Relaxed structures from a DFT study of Y in place of Al at the 180° domain wall on (21-30) in wurtzite AlN

They can include metastable forms and reference structures, such as a clean host or a free molecule. Learned potentials proposed many of the starting structures, and made any amorphous part.

The defect with the wall at one place (Al107N108Y), relaxed in r2SCAN+rVV10:
216
Lattice="9.8285 0 0 0 8.3758 0 -0.0001 2.9919 28.0527" pbc="T T T"
N 2.598 0.245 0.379
N 7.512 0.244 0.378
Al 4.522 0.256 0.385
Al 9.435 0.256 0.384
N 0.14 2.025 0.721
Al 2.064 2.012 0.726
N 5.054 2.025 0.723
Al 6.978 2.012 0.726
N 2.595 5.637 1.415
Al 4.522 5.64 1.424
N 7.508 5.637 1.415
Al 9.436 5.64 1.421
N 0.153 7.423 1.739
Al 2.047 7.418 1.732
N 5.067 7.424 1.742
Al 6.961 7.418 1.732
N 2.608 2.641 2.43
Al 4.504 2.639 2.426
N 7.522 2.641 2.43
Al 9.418 2.639 2.423
N 0.151 4.428 2.767
Al 2.049 4.433 2.766
N 5.065 4.428 2.774
Al 6.962 4.433 2.766
N 2.604 8.024 3.461
Al 4.505 8.025 3.466
N 7.518 8.023 3.461
Al 9.419 8.025 3.463
N 0.147 1.44 3.8
Al 2.049 1.439 3.806
N 5.061 1.441 3.807
Al 6.963 1.439 3.807
N 2.605 5.031 4.492
Al 4.505 5.03 4.497
N 7.517 5.03 4.493
Al 9.418 5.031 4.487
N 0.146 6.822 4.834
Al 2.05 6.824 4.836
N 5.061 6.824 4.84
Al 6.963 6.824 4.838
N 2.604 2.039 5.529
Al 4.505 2.038 5.53
N 7.517 2.039 5.53
Al 9.42 2.038 5.521
N 0.147 3.831 5.851
Al 2.049 3.833 5.865
N 5.06 3.831 5.87
Al 6.96 3.832 5.868
N 2.603 7.423 6.562
Al 4.505 7.423 6.565
N 7.517 7.423 6.564
Al 9.42 7.422 6.558
N 0.147 0.838 6.895
Al 2.048 0.841 6.905
N 5.059 0.841 6.91
Al 6.962 0.841 6.908
N 2.608 4.433 7.585
Al 4.507 4.431 7.593
N 7.512 4.433 7.591
Al 9.414 4.433 7.562
N 0.145 6.216 7.928
Al 2.049 6.222 7.937
N 5.059 6.225 7.944
Al 6.959 6.224 7.942
N 2.599 1.441 8.634
Al 4.502 1.44 8.635
N 7.519 1.439 8.633
Al 9.423 1.436 8.616
N 0.143 3.242 8.914
Al 2.044 3.241 8.959
N 5.062 3.234 8.973
Al 6.961 3.233 8.971
N 2.603 6.819 9.663
Al 4.505 6.822 9.669
N 7.514 6.818 9.67
Al 9.416 6.805 9.651
N 0.143 8.58 9.971
Al 2.045 8.608 10.005
N 5.061 8.616 10.013
Al 6.959 8.615 10.009
Al 9.417 3.832 10.628
Al 4.504 3.849 10.69
N 7.506 3.83 10.706
N 2.618 3.857 10.674
N 0.135 5.628 11.063
Al 2.045 5.634 11.052
N 5.066 5.635 11.058
Al 6.966 5.629 11.06
N 2.619 9.191 11.734
Al 4.505 9.202 11.743
N 7.503 9.223 11.741
Al 9.415 9.203 11.671
N 0.229 2.562 11.817
Al 2.093 2.617 12.009
N 4.995 2.639 12.083
Al 6.896 2.635 12.077
Al 4.502 6.245 12.776
N 7.509 6.225 12.797
N 2.612 6.251 12.767
Al 9.419 6.304 12.789
Al 2.037 8.035 13.132
N 5.067 8.03 13.143
Al 6.964 8.027 13.136
N 0.13 8.097 13.13
N 2.502 3.238 13.831
Al 4.469 3.237 13.835
N 7.317 3.228 13.83
Y 9.54 3.225 13.835
N 4.999 5.048 14.183
Al 6.896 5.04 14.187
Al 2.091 5.115 14.204
N 0.227 5.307 14.235
N 2.613 8.575 14.876
Al 4.494 8.598 14.883
N 7.51 8.617 14.877
Al 9.415 8.573 14.936
N 4.961 2.027 15.225
Al 6.892 2.011 15.202
Al 2.121 1.981 15.274
N 0.225 1.855 15.422
N 7.494 5.626 15.899
N 2.617 5.652 15.936
Al 4.524 5.665 15.918
Al 9.426 5.687 15.942
N 0.122 7.415 16.321
Al 2.047 7.408 16.268
N 5.063 7.429 16.258
Al 6.978 7.408 16.251
Al 5.121 2.646 17.036
N 7.047 2.618 17.004
Al 0.291 2.618 17.105
N 2.22 2.65 17.064
Al 2.719 4.422 17.384
N 4.64 4.43 17.368
Al 7.6 4.384 17.354
N 9.532 4.398 17.358
Al 0.241 8.044 18.097
N 2.171 8.038 18.07
Al 5.162 8.03 18.069
N 7.089 8.023 18.056
Al 2.733 9.808 18.411
N 4.619 9.81 18.404
Al 7.625 9.81 18.378
N 9.52 9.817 18.445
Al 0.255 5.031 19.071
N 2.154 5.039 19.083
Al 5.183 5.034 19.075
N 7.079 5.027 19.07
Al 2.716 6.829 19.421
N 4.616 6.821 19.422
Al 7.633 6.822 19.414
N 9.529 6.818 19.434
Al 0.259 10.419 20.147
N 2.161 10.419 20.129
Al 5.177 10.419 20.123
N 7.074 10.416 20.112
Al 2.715 3.837 20.46
N 4.617 3.837 20.454
Al 7.632 3.832 20.455
N 9.533 3.838 20.461
Al 5.174 7.423 21.148
N 7.074 7.421 21.143
Al 0.259 7.421 21.156
N 2.161 7.425 21.15
Al 2.716 9.217 21.499
N 4.618 9.216 21.494
Al 7.628 9.216 21.489
N 9.53 9.212 21.506
Al 0.258 4.435 22.184
N 2.16 4.435 22.183
Al 5.172 4.433 22.179
N 7.073 4.433 22.177
Al 2.715 6.227 22.526
N 4.617 6.225 22.523
Al 7.628 6.226 22.523
N 9.53 6.225 22.529
Al 0.256 9.815 23.225
N 2.159 9.818 23.221
Al 5.171 9.816 23.218
N 7.073 9.817 23.215
Al 2.715 3.236 23.556
N 4.616 3.235 23.556
Al 7.629 3.235 23.553
N 9.53 3.235 23.558
Al 0.257 6.825 24.249
N 2.159 6.824 24.249
Al 5.172 6.825 24.246
N 7.073 6.823 24.246
Al 2.716 8.615 24.59
N 4.616 8.617 24.593
Al 7.629 8.615 24.587
N 9.53 8.616 24.597
Al 0.257 3.833 25.285
N 2.155 3.838 25.279
Al 5.172 3.832 25.284
N 7.069 3.837 25.277
Al 2.716 5.626 25.628
N 4.613 5.624 25.622
Al 7.63 5.625 25.627
N 9.526 5.623 25.623
Al 0.259 9.223 26.322
N 2.153 9.218 26.313
Al 5.174 9.223 26.321
N 7.067 9.217 26.311
Al 2.698 11.002 26.629
N 4.626 11.005 26.637
Al 7.612 11.002 26.628
N 9.54 11.004 26.637
N 2.166 6.24 27.331
N 7.08 6.239 27.329
Al 0.242 6.253 27.327
Al 5.156 6.253 27.327
Al 2.699 8.009 27.669
N 4.623 8.02 27.674
Al 7.612 8.009 27.667
N 9.536 8.02 27.674

The defect with the wall at one place (Al107N108Y), relaxed in r2SCAN+rVV10:
216
Lattice="9.8285 0 0 0 8.3758 0 -0.0001 2.9919 28.0527" pbc="T T T"
N 2.597 0.245 0.378
N 7.51 0.245 0.378
Al 4.52 0.256 0.384
Al 9.434 0.256 0.384
N 0.139 2.025 0.721
Al 2.063 2.012 0.725
N 5.053 2.025 0.723
Al 6.977 2.012 0.725
N 2.595 5.638 1.415
Al 4.522 5.64 1.424
N 7.508 5.637 1.415
Al 9.435 5.64 1.421
N 0.152 7.423 1.739
Al 2.046 7.418 1.732
N 5.067 7.424 1.742
Al 6.96 7.418 1.733
N 2.608 2.642 2.43
Al 4.504 2.64 2.426
N 7.521 2.642 2.43
Al 9.418 2.64 2.423
N 0.151 4.428 2.768
Al 2.049 4.434 2.766
N 5.065 4.428 2.774
Al 6.962 4.433 2.767
N 2.605 8.024 3.46
Al 4.505 8.025 3.466
N 7.518 8.024 3.461
Al 9.419 8.025 3.463
N 0.148 1.441 3.8
Al 2.049 1.44 3.806
N 5.062 1.442 3.806
Al 6.963 1.44 3.807
N 2.606 5.032 4.491
Al 4.506 5.031 4.497
N 7.518 5.031 4.493
Al 9.419 5.031 4.487
N 0.147 6.823 4.834
Al 2.051 6.825 4.836
N 5.062 6.825 4.84
Al 6.965 6.825 4.838
N 2.605 2.04 5.528
Al 4.507 2.039 5.53
N 7.519 2.04 5.53
Al 9.421 2.039 5.521
N 0.149 3.832 5.851
Al 2.051 3.834 5.865
N 5.062 3.832 5.871
Al 6.962 3.833 5.869
N 2.605 7.424 6.562
Al 4.507 7.424 6.565
N 7.519 7.424 6.565
Al 9.421 7.423 6.558
N 0.149 0.839 6.895
Al 2.05 0.842 6.905
N 5.061 0.842 6.91
Al 6.964 0.842 6.908
N 2.61 4.434 7.585
Al 4.509 4.433 7.594
N 7.515 4.434 7.592
Al 9.416 4.434 7.562
N 0.148 6.217 7.929
Al 2.052 6.223 7.937
N 5.062 6.226 7.944
Al 6.962 6.226 7.942
N 2.602 1.443 8.634
Al 4.506 1.442 8.635
N 7.521 1.44 8.633
Al 9.426 1.438 8.616
N 0.146 3.244 8.915
Al 2.047 3.242 8.96
N 5.066 3.236 8.974
Al 6.964 3.235 8.972
N 2.607 6.82 9.663
Al 4.509 6.823 9.67
N 7.518 6.82 9.671
Al 9.419 6.806 9.652
N 0.147 8.582 9.971
Al 2.049 8.609 10.005
N 5.065 8.617 10.012
Al 6.963 8.617 10.01
Al 9.421 3.835 10.628
N 7.51 3.832 10.708
N 2.622 3.859 10.675
Al 4.508 3.85 10.691
N 0.139 5.63 11.064
Al 2.049 5.636 11.052
N 5.07 5.637 11.06
Al 6.97 5.632 11.061
N 2.624 9.192 11.732
Al 4.51 9.202 11.742
N 7.508 9.226 11.741
Al 9.419 9.204 11.671
N 0.234 2.564 11.816
Al 2.1 2.617 12.01
N 4.999 2.639 12.083
Al 6.901 2.638 12.082
Al 4.506 6.245 12.78
N 7.513 6.231 12.799
N 2.616 6.253 12.768
Al 9.424 6.306 12.794
Al 2.044 8.04 13.132
N 5.072 8.032 13.141
Al 6.97 8.035 13.139
N 0.137 8.103 13.132
N 2.503 3.23 13.833
Al 4.479 3.235 13.833
N 7.324 3.23 13.833
Y 9.55 3.222 13.831
N 4.997 5.048 14.187
Al 6.901 5.042 14.181
Al 2.096 5.112 14.197
N 0.227 5.305 14.238
N 2.618 8.581 14.876
Al 4.504 8.594 14.881
N 7.518 8.622 14.88
Al 9.425 8.569 14.938
N 5.003 2.025 15.235
Al 6.902 2.026 15.242
Al 2.098 1.982 15.302
N 0.241 1.859 15.458
Al 4.505 5.638 15.946
N 7.513 5.617 15.91
N 2.624 5.634 15.952
Al 9.413 5.666 15.964
Al 6.979 7.41 16.244
N 0.123 7.407 16.318
Al 2.051 7.409 16.262
N 5.059 7.417 16.251
N 7.5 2.63 16.947
Al 9.438 2.62 17.021
N 2.625 2.659 16.98
Al 4.529 2.664 16.962
N 0.131 4.414 17.293
Al 2.062 4.418 17.292
N 5.068 4.432 17.292
Al 6.986 4.411 17.284
Al 0.24 8.046 18.091
N 2.167 8.033 18.064
Al 5.156 8.027 18.059
N 7.077 8.01 18.054
Al 2.712 9.794 18.421
N 4.637 9.799 18.409
Al 7.59 9.779 18.421
N 9.508 9.793 18.47
Al 0.236 5.038 19.107
N 2.161 5.039 19.094
Al 5.161 5.038 19.099
N 7.089 5.031 19.091
Al 2.713 6.82 19.414
N 4.609 6.821 19.419
Al 7.631 6.815 19.414
N 9.524 6.821 19.434
Al 0.256 10.416 20.139
N 2.155 10.42 20.123
Al 5.169 10.416 20.117
N 7.06 10.418 20.125
Al 2.711 3.838 20.45
N 4.609 3.832 20.453
Al 7.627 3.832 20.453
N 9.524 3.831 20.465
N 2.157 7.425 21.145
Al 5.169 7.425 21.146
N 7.07 7.423 21.143
Al 0.255 7.424 21.156
Al 2.711 9.216 21.497
N 4.612 9.216 21.493
Al 7.625 9.215 21.497
N 9.527 9.214 21.509
Al 0.255 4.432 22.186
N 2.156 4.433 22.18
Al 5.168 4.431 22.18
N 7.069 4.431 22.179
Al 2.711 6.226 22.522
N 4.613 6.224 22.52
Al 7.624 6.225 22.521
N 9.526 6.224 22.527
Al 0.253 9.815 23.226
N 2.156 9.818 23.219
Al 5.167 9.815 23.217
N 7.069 9.817 23.218
Al 2.712 3.236 23.554
N 4.613 3.235 23.556
Al 7.625 3.235 23.554
N 9.527 3.235 23.56
Al 0.254 6.825 24.248
N 2.156 6.823 24.246
Al 5.168 6.825 24.244
N 7.07 6.823 24.246
Al 2.713 8.615 24.589
N 4.613 8.616 24.592
Al 7.626 8.614 24.589
N 9.527 8.615 24.597
Al 0.255 3.832 25.286
N 2.152 3.837 25.278
Al 5.169 3.832 25.283
N 7.066 3.837 25.278
Al 2.714 5.625 25.626
N 4.61 5.623 25.621
Al 7.627 5.625 25.626
N 9.524 5.623 25.623
Al 0.257 9.223 26.322
N 2.151 9.217 26.312
Al 5.171 9.223 26.32
N 7.064 9.217 26.312
Al 2.696 11.002 26.628
N 4.624 11.004 26.636
Al 7.61 11.001 26.628
N 9.538 11.004 26.637
N 2.164 6.24 27.329
N 7.078 6.24 27.329
Al 0.24 6.253 27.326
Al 5.154 6.252 27.326
Al 2.698 8.009 27.668
N 4.621 8.02 27.674
Al 7.611 8.009 27.668
N 9.534 8.02 27.674
